Relaxed surfaces of TiGeSi (C2/c)

Miller indices refer to the conventional cell with roughly a = 4.9 Å, b = 8.5 Å, c = 5.0 Å, beta = 119.3°. A slab's termination, or an adsorbate's site, needn't be the most stable one. Unless it was free, the lattice is the bulk crystal's, which may come from another functional.

A (11-1) slab (8 Ge, 8 Si and 8 Ti atoms), relaxed in r2SCAN:
24
Lattice="4.8791 0 0 1.2372 4.8188 0 0 0 29.5829" pbc="T T F"
Ge 3.76 3.264 7.595
Si 1.173 0.421 8.322
Ti 1.248 2.933 8.639
Ti 3.66 0.917 9.449
Si 3.659 3.481 10.024
Ge 1.259 1.536 10.802
Ge 1.245 4.128 11.133
Si 3.739 2.122 12.105
Ti 3.692 4.72 12.408
Ti 1.263 2.781 13.36
Si 4.887 0.531 13.719
Ge 3.72 3.395 14.622
Ge 2.473 1.152 14.961
Si 1.307 4.017 15.864
Ti 4.93 1.766 16.223
Ti 3.739 4.646 17.174
Si 2.455 2.425 17.478
Ge 4.948 0.419 18.45
Ge 4.935 3.012 18.781
Si 2.535 1.066 19.559
Ti 2.534 3.63 20.134
Ti 4.946 1.614 20.944
Si 5.021 4.127 21.261
Ge 2.434 1.284 21.988

A (010) slab (8 Ge, 8 Si and 8 Ti atoms), relaxed in r2SCAN:
24
Lattice="4.9015 0 0 -2.4384 4.3225 0 0 0 30.8558" pbc="T T F"
Ge -1.829 3.242 7.444
Ti -0.61 1.081 8.148
Si 0.622 3.242 8.763
Si 1.841 1.081 9.184
Ti -1.829 3.242 10.201
Ge -0.61 1.081 10.874
Ge 0.622 3.242 11.543
Ti 1.841 1.081 12.242
Si -1.829 3.242 13.006
Si -0.61 1.081 13.639
Ti 0.622 3.242 14.381
Ge 1.841 1.081 15.065
Ge -1.829 3.242 15.791
Ti -0.61 1.081 16.475
Si 0.622 3.242 17.217
Si 1.841 1.081 17.849
Ti -1.829 3.242 18.614
Ge -0.61 1.081 19.313
Ge 0.622 3.242 19.982
Ti 1.841 1.081 20.654
Si -1.829 3.242 21.672
Si -0.61 1.081 22.092
Ti 0.622 3.242 22.708
Ge 1.841 1.081 23.412

A (130) slab (10 Ge, 10 Si and 10 Ti atoms), relaxed in r2SCAN:
30
Lattice="4.9628 0 0 -1.3505 7.6685 0 0 0 24.7001" pbc="T T F"
Ge 1.067 6.39 7.266
Si 3.653 1.07 7.482
Ti -0.053 3.603 7.512
Ge 2.401 4.166 7.76
Si 1.153 1.339 7.935
Ti 3.593 6.552 8.043
Ge 3.625 2.599 9.649
Si -0.039 5.2 9.738
Ti 2.444 0.028 9.753
Si 2.407 5.482 10.193
Ge -0.043 0.43 10.31
Ti 1.161 2.971 10.252
Ti 3.661 4.136 12.018
Si 2.443 1.607 12.08
Ge -0.124 6.706 12.097
Si -0.035 1.958 12.62
Ge 1.181 4.527 12.603
Ti 2.36 7.097 12.682
Ti 1.247 0.594 14.448
Ge 2.451 3.135 14.39
Si 3.614 5.751 14.507
Ti -0.036 3.537 14.947
Si 1.096 6.033 14.962
Ge 3.746 0.966 15.051
Ti 2.428 4.681 16.657
Si 1.255 2.226 16.765
Ge 3.62 7.068 16.94
Si 3.718 2.495 17.218
Ti 1.111 7.63 17.188
Ge -0.01 4.844 17.434

A (13-1) slab (10 Ge, 10 Si and 10 Ti atoms), relaxed in r2SCAN:
30
Lattice="4.975 0 0 1.3351 7.6553 0 0 0 24.7463" pbc="T T F"
Ge 4.535 7.074 7.218
Ti 1.859 2.171 7.514
Si 5.668 4.64 7.485
Si 4.356 2.607 7.942
Ge 2.025 7.552 7.929
Ti 3.163 4.994 8.059
Si 3.119 0.989 9.6
Ti 5.694 6.196 9.746
Ge 1.879 3.63 9.794
Ti 0.629 1.433 10.261
Ge 4.381 4.007 10.314
Si 3.201 6.598 10.328
Si 1.921 5.177 12.05
Ge 4.341 0.081 12.068
Ti 3.119 2.632 12.083
Ge 1.848 0.468 12.678
Si 0.628 3.026 12.696
Ti 4.405 5.571 12.663
Si 4.322 1.605 14.418
Ge 3.143 4.196 14.433
Ti 1.919 6.771 14.485
Ti 1.829 2.007 15
Ge 5.645 4.574 14.953
Si 4.404 7.215 15.146
Ti 4.36 3.21 16.687
Ge 0.523 0.652 16.818
Si 3.167 5.596 16.804
Ti 5.664 6.033 17.232
Si 1.855 3.564 17.261
Ge 2.988 1.129 17.528
